Relaxed structures: Pnma SrV2O6(100) on Fm-3m PbSe(111)

2 cells of SrV2O6(100) on 6 of PbSe(111), with [010] along [11-2]; the film is strained by +4.0% and +3.2% in the plane and −3.0% along its normal. The learned potential PET-MAD placed the film on the substrate, for up to three pairs of terminations. DFT then relaxed up to 6 Å on each side of the interface, with the rest of the substrate held and the rest of the film rigid, and the same atoms of each slab alone.

The interface (96 O, 42 Pb, 42 Se, 16 Sr and 32 V atoms), relaxed in r2SCAN+rVV10:
228
Lattice="-6.5178 -3.763 0 6.5178 -11.2891 0 0 0 60.48" pbc="T T F"
Pb 2.068 -8.842 6.784
Pb -0.104 -5.079 6.784
Pb -2.277 -1.316 6.784
Se 4.255 -10.086 8.16
Se 2.083 -6.323 8.16
Se -0.09 -2.56 8.16
Se 2.237 -13.753 8.279
Se 0.064 -9.99 8.279
Se -2.109 -6.227 8.279
Pb 2.114 -11.316 9.959
Pb -0.058 -7.553 9.959
Pb -2.231 -3.79 9.959
Pb 4.334 -7.538 10.096
Pb 2.162 -3.776 10.096
Pb -0.011 -0.013 10.096
Se -0.051 -12.574 11.785
Se -2.224 -8.81 11.785
Se -4.397 -5.048 11.785
Se 4.399 -12.51 11.852
Se 2.226 -8.747 11.852
Se 0.054 -4.984 11.852
Pb 0 -10.035 13.595
Pb 4.345 -10.035 13.595
Pb -2.173 -6.272 13.595
Pb 2.173 -6.272 13.595
Pb -4.345 -2.509 13.595
Pb 0 -2.509 13.595
Se 2.173 -11.289 15.369
Se 0 -7.526 15.369
Se 4.345 -7.526 15.369
Se -2.173 -3.763 15.369
Se 2.173 -3.763 15.369
Se 0 0 15.369
Pb 0 -12.543 17.143
Pb -2.173 -8.78 17.143
Pb 2.173 -8.78 17.143
Pb -4.345 -5.017 17.143
Pb 0 -5.017 17.143
Pb -2.173 -1.254 17.143
Se 0 -10.035 18.916
Se 4.345 -10.035 18.916
Se -2.173 -6.272 18.916
Se 2.173 -6.272 18.916
Se -4.345 -2.509 18.916
Se 0 -2.509 18.916
Pb 2.173 -11.289 20.69
Pb 0 -7.526 20.69
Pb 4.345 -7.526 20.69
Pb -2.173 -3.763 20.69
Pb 2.173 -3.763 20.69
Pb 0 0 20.69
Se 0 -12.543 22.464
Se -2.173 -8.78 22.464
Se 2.173 -8.78 22.464
Se -4.345 -5.017 22.464
Se 0 -5.017 22.464
Se -2.173 -1.254 22.464
Pb 0 -10.035 24.238
Pb 4.345 -10.035 24.238
Pb -2.173 -6.272 24.238
Pb 2.173 -6.272 24.238
Pb -4.345 -2.509 24.238
Pb 0 -2.509 24.238
Se -2.153 -11.289 26.003
Se 2.118 -11.328 25.957
Se -0.039 -7.554 25.957
Se -4.273 -7.486 25.986
Se -6.505 -3.759 26.002
Se -2.22 -3.787 25.963
Pb -2.156 -8.836 27.689
Pb -4.372 -4.987 27.704
Pb 0.022 -12.557 27.757
Pb 0.104 -4.956 27.801
Pb 2.225 -8.778 27.869
Pb -2.135 -1.241 27.895
Se -2.061 -6.208 29.364
Se 2.13 -6.314 29.489
Se -0.065 -2.561 29.515
Se 2.197 -13.767 29.604
Se 0.044 -10.068 29.586
Se 4.278 -10.075 29.556
Pb 0.019 -7.426 30.91
Pb 2.236 -11.267 31.003
Pb -2.038 -3.872 30.989
O 0.09 -4.958 32.236
O -2.944 -6.647 32.282
O -1.915 -8.696 33.724
V -2.742 -7.229 33.748
O 1.345 -6.802 33.732
V 0.522 -5.34 33.752
O 2.023 -4.226 34.155
O -1.162 -6.2 34.274
O -0.428 -11.189 34.514
O 2.767 -9.339 34.504
Sr 3.607 -6.944 34.853
Sr 0.287 -8.758 34.964
O -3.346 -6.196 35.308
O -0.094 -4.311 35.288
O 0.812 -13.366 35.496
O 4.033 -11.5 35.491
V -1.732 -5.244 35.828
V 1.519 -3.336 35.799
V 0.015 -12.016 35.89
V 3.263 -10.134 35.885
O 4.729 -8.905 36.335
O -2.526 -3.84 36.336
O 0.714 -1.954 36.33
O 1.465 -10.771 36.37
O -1.401 -9.643 36.653
O 1.907 -7.735 36.651
O -1.245 -6.067 37.122
O 1.994 -4.181 37.085
Sr -4.792 -3.687 37.247
Sr -1.542 -1.797 37.261
O -0.009 -11.988 37.907
O 3.258 -10.11 37.905
O 2.642 -12.815 37.955
O 5.908 -10.923 37.951
V 1.834 -11.408 38.245
V 5.091 -9.522 38.244
V -1.454 -9.505 38.324
V 1.812 -7.62 38.321
O 0.422 -8.986 38.582
O 3.691 -7.122 38.595
O -2.247 -8.134 38.714
O 1.029 -6.245 38.714
O -3.985 -5.14 39.242
O -0.726 -3.258 39.242
Sr -1.42 -5.786 39.557
Sr 1.839 -3.904 39.557
O 1.756 -11.272 39.901
O 5.015 -9.39 39.901
O -1.031 -10.237 40.126
O 2.228 -8.355 40.126
O 1.345 -14.252 40.242
O 4.604 -12.371 40.242
V 0.443 -9.054 40.586
V 3.702 -7.173 40.586
V -4.442 -4.348 40.665
V -1.183 -2.466 40.665
O -0.284 -7.668 41.009
O 2.975 -5.786 41.009
O -2.66 -3.652 41.127
O 0.599 -1.77 41.127
O -3.128 -6.569 41.352
O 0.131 -4.688 41.352
Sr 0.206 -12.37 41.692
Sr 3.465 -10.489 41.692
O 0.903 -9.845 42.01
O 4.162 -7.963 42.01
O -4.481 -4.264 42.645
O -1.222 -2.382 42.645
O 2.656 -12.808 42.666
O 5.915 -10.927 42.666
V -3.085 -2.949 42.941
V 0.174 -1.067 42.941
V -2.956 -6.834 42.997
V 0.303 -4.953 42.997
O -2.188 -8.268 43.272
O 1.071 -6.387 43.272
O -1.566 -5.523 43.294
O 1.693 -3.641 43.294
O -0.435 -11.229 43.929
O 2.824 -9.347 43.929
Sr 0.263 -8.702 44.244
Sr 3.522 -6.821 44.244
O -2.916 -3.219 44.586
O 0.343 -1.337 44.586
O -3.388 -6.133 44.81
O -0.129 -4.251 44.81
O 0.754 -13.406 44.926
O 4.013 -11.524 44.926
V -1.597 -5.433 45.273
V 1.662 -3.551 45.273
V 0.031 -12.018 45.352
V 3.29 -10.136 45.352
O -0.875 -6.821 45.699
O 2.383 -4.939 45.699
O 1.501 -10.837 45.814
O 4.76 -8.955 45.814
O -1.29 -9.804 46.038
O 1.969 -7.922 46.038
Sr -4.626 -3.998 46.377
Sr -1.367 -2.117 46.377
O -2.065 -4.644 46.695
O 1.194 -2.762 46.695
O 2.718 -12.953 47.207
O 5.977 -11.071 47.207
O 0.058 -12.103 47.339
O 3.317 -10.221 47.339
V 1.934 -11.578 47.614
V 5.193 -9.697 47.614
V -1.363 -9.627 47.691
V 1.896 -7.746 47.691
O 0.445 -9.042 48.007
O -2.19 -8.233 47.957
O 3.704 -7.161 48.007
O 1.069 -6.351 47.957
Sr -1.274 -6.059 48.771
Sr 1.985 -4.178 48.771
O -4.803 -3.66 48.832
O -1.544 -1.779 48.832
O 1.848 -11.453 49.27
O 5.107 -9.571 49.27
O -1.01 -10.283 49.544
O 2.249 -8.402 49.544
O -3.54 -5.899 49.598
O -0.281 -4.018 49.598
V 0.46 -9.062 50.034
V 3.719 -7.181 50.034
V -4.312 -4.48 50.135
V -1.054 -2.599 50.135
O -0.323 -7.703 50.437
O 2.936 -5.822 50.437
O -2.719 -3.55 50.63
O 0.54 -1.669 50.63
Sr 0.182 -12.339 51.089
Sr 3.441 -10.458 51.089
O 0.924 -9.871 51.398
O 4.183 -7.99 51.398
O -4.888 -3.564 51.71
O -1.629 -1.682 51.71
O 2.351 -12.333 52.235
O 5.61 -10.451 52.235
V -3.322 -2.512 52.229
V -0.063 -0.63 52.229
O -3.041 -2.997 53.696
O 0.218 -1.115 53.696

The strained slab of Pnma SrV2O6(100) alone (96 O, 16 Sr and 32 V atoms), relaxed in r2SCAN+rVV10:
144
Lattice="-6.5178 -3.763 0 6.5178 -11.2891 0 0 0 34.56" pbc="T T F"
O -3.017 -6.79 6.561
O 0.243 -4.908 6.561
O -1.885 -8.747 8.029
V -2.732 -7.282 8.027
O 1.374 -6.866 8.029
V 0.527 -5.401 8.027
O -1.171 -6.222 8.549
O 2.088 -4.341 8.55
O -0.458 -11.217 8.862
O 2.801 -9.336 8.862
Sr 0.297 -8.764 9.147
Sr 3.555 -6.882 9.147
O -3.335 -6.232 9.621
O -0.076 -4.351 9.621
O 0.792 -13.382 9.818
O 4.051 -11.5 9.818
V -1.679 -5.272 10.115
V 1.58 -3.39 10.115
V 0.01 -12.025 10.224
V 3.269 -10.144 10.224
O -2.52 -3.886 10.636
O 0.739 -2.005 10.637
O 1.476 -10.803 10.717
O 4.735 -8.922 10.717
O -1.376 -9.638 10.986
O 1.883 -7.756 10.986
O -1.226 -6.097 11.428
O 2.033 -4.215 11.428
Sr -4.774 -3.739 11.453
Sr -1.515 -1.858 11.453
O 2.668 -12.861 12.3
O 0.02 -12.043 12.252
O 5.927 -10.98 12.3
O 3.279 -10.162 12.252
V 1.86 -11.457 12.56
V 5.119 -9.575 12.56
V -1.456 -9.501 12.641
V 1.803 -7.62 12.641
O 0.418 -8.986 12.916
O 3.677 -7.105 12.916
O -2.242 -8.127 13.04
O 1.017 -6.246 13.04
O -3.982 -5.151 13.555
O -0.723 -3.269 13.555
Sr -1.417 -5.796 13.87
Sr 1.842 -3.915 13.87
O 1.759 -11.283 14.215
O 5.018 -9.401 14.215
O -1.028 -10.248 14.439
O 2.231 -8.366 14.439
O 1.348 -14.263 14.556
O 4.607 -12.382 14.556
V 0.446 -9.065 14.9
V 3.705 -7.184 14.9
V -4.439 -4.358 14.978
V -1.18 -2.477 14.978
O -0.281 -7.679 15.323
O 2.978 -5.797 15.323
O -2.657 -3.663 15.441
O 0.602 -1.781 15.441
O -3.125 -6.58 15.665
O 0.134 -4.699 15.665
Sr 0.209 -12.381 16.006
Sr 3.468 -10.5 16.006
O 0.906 -9.855 16.324
O 4.165 -7.974 16.324
O 2.659 -12.819 16.98
O 5.918 -10.938 16.98
O -4.478 -4.275 16.959
O -1.219 -2.393 16.959
V -2.953 -6.845 17.311
V 0.306 -4.964 17.311
V -3.082 -2.96 17.254
V 0.177 -1.078 17.254
O -2.185 -8.279 17.585
O 1.074 -6.398 17.585
O -1.563 -5.534 17.607
O 1.696 -3.652 17.607
O -0.432 -11.24 18.242
O 2.827 -9.358 18.242
Sr 0.266 -8.713 18.557
Sr 3.525 -6.832 18.557
O -2.913 -3.229 18.899
O 0.346 -1.348 18.899
O -3.385 -6.144 19.124
O -0.126 -4.262 19.124
O 0.757 -13.416 19.24
O 4.016 -11.535 19.24
V -1.594 -5.444 19.586
V 1.665 -3.562 19.586
V 0.034 -12.029 19.665
V 3.293 -10.147 19.665
O -0.872 -6.831 20.012
O 2.386 -4.95 20.012
O 1.504 -10.848 20.128
O 4.763 -8.966 20.128
O -1.287 -9.815 20.351
O 1.972 -7.933 20.351
Sr -4.623 -4.009 20.691
Sr -1.364 -2.127 20.691
O -2.062 -4.655 21.009
O 1.197 -2.773 21.009
O 2.721 -12.963 21.52
O 5.98 -11.082 21.52
O 0.061 -12.114 21.653
O 3.32 -10.232 21.653
V 1.937 -11.589 21.928
V 5.196 -9.708 21.928
V -1.36 -9.638 22.005
V 1.899 -7.756 22.005
O 0.448 -9.053 22.32
O -2.187 -8.244 22.271
O 3.707 -7.172 22.32
O 1.072 -6.362 22.271
Sr -1.271 -6.07 23.085
Sr 1.988 -4.189 23.085
O -4.8 -3.671 23.145
O -1.541 -1.79 23.145
O 1.851 -11.463 23.583
O 5.11 -9.582 23.583
O -1.007 -10.294 23.857
O 2.252 -8.412 23.857
O -3.537 -5.91 23.912
O -0.278 -4.028 23.912
V 0.463 -9.073 24.347
V 3.722 -7.192 24.347
V -4.309 -4.491 24.449
V -1.051 -2.61 24.449
O -0.32 -7.714 24.75
O 2.938 -5.832 24.75
O -2.716 -3.561 24.943
O 0.543 -1.68 24.943
Sr 0.185 -12.35 25.402
Sr 3.444 -10.469 25.402
O 0.927 -9.882 25.711
O 4.186 -8.001 25.711
O -4.884 -3.575 26.024
O -1.626 -1.693 26.024
O 2.354 -12.344 26.549
O 5.613 -10.462 26.549
V -3.319 -2.523 26.543
V -0.06 -0.641 26.543
O -3.038 -3.008 28.01
O 0.221 -1.126 28.01
